Relaxed point defects in Sc4Mg13Nd3 (P4mm)

Each is one defect in a periodic cell, named by the atoms that it adds and removes. Nearby atoms may have rearranged, and its site needn't be the most stable one. Unless it was free, the lattice is the bulk crystal's, which may come from another functional.

One interstitial H atom (HMg13Nd3Sc4, net moment 2.1 μB), relaxed in r2SCAN with the lattice free:
21
Lattice="5.1123 0.0075 -0.0009 0.0075 5.1123 0.0009 -0.0034 0.0034 18.9773" pbc="T T T"
Sc 2.616 2.507 0.054
Mg 0.053 2.53 1.814
Mg 2.593 5.069 1.814
Mg 2.595 2.527 3.752
Nd 0.036 5.087 3.797
Mg 0.034 2.529 5.658
Mg 2.593 5.088 5.658
Mg 0.037 5.085 7.532
Nd 2.589 2.534 7.567
Mg 0.033 2.528 9.42
Mg 2.594 5.09 9.42
Mg 2.589 2.533 11.331
Nd 0.038 5.084 11.27
Mg 0.035 2.525 13.401
Mg 2.597 5.087 13.401
Mg 0.049 5.074 15.101
Mg 2.588 2.535 15.16
Sc 0.039 2.52 17.055
Sc 2.602 5.084 17.055
H 3.865 1.257 18.001
Sc 0.042 5.08 18.937
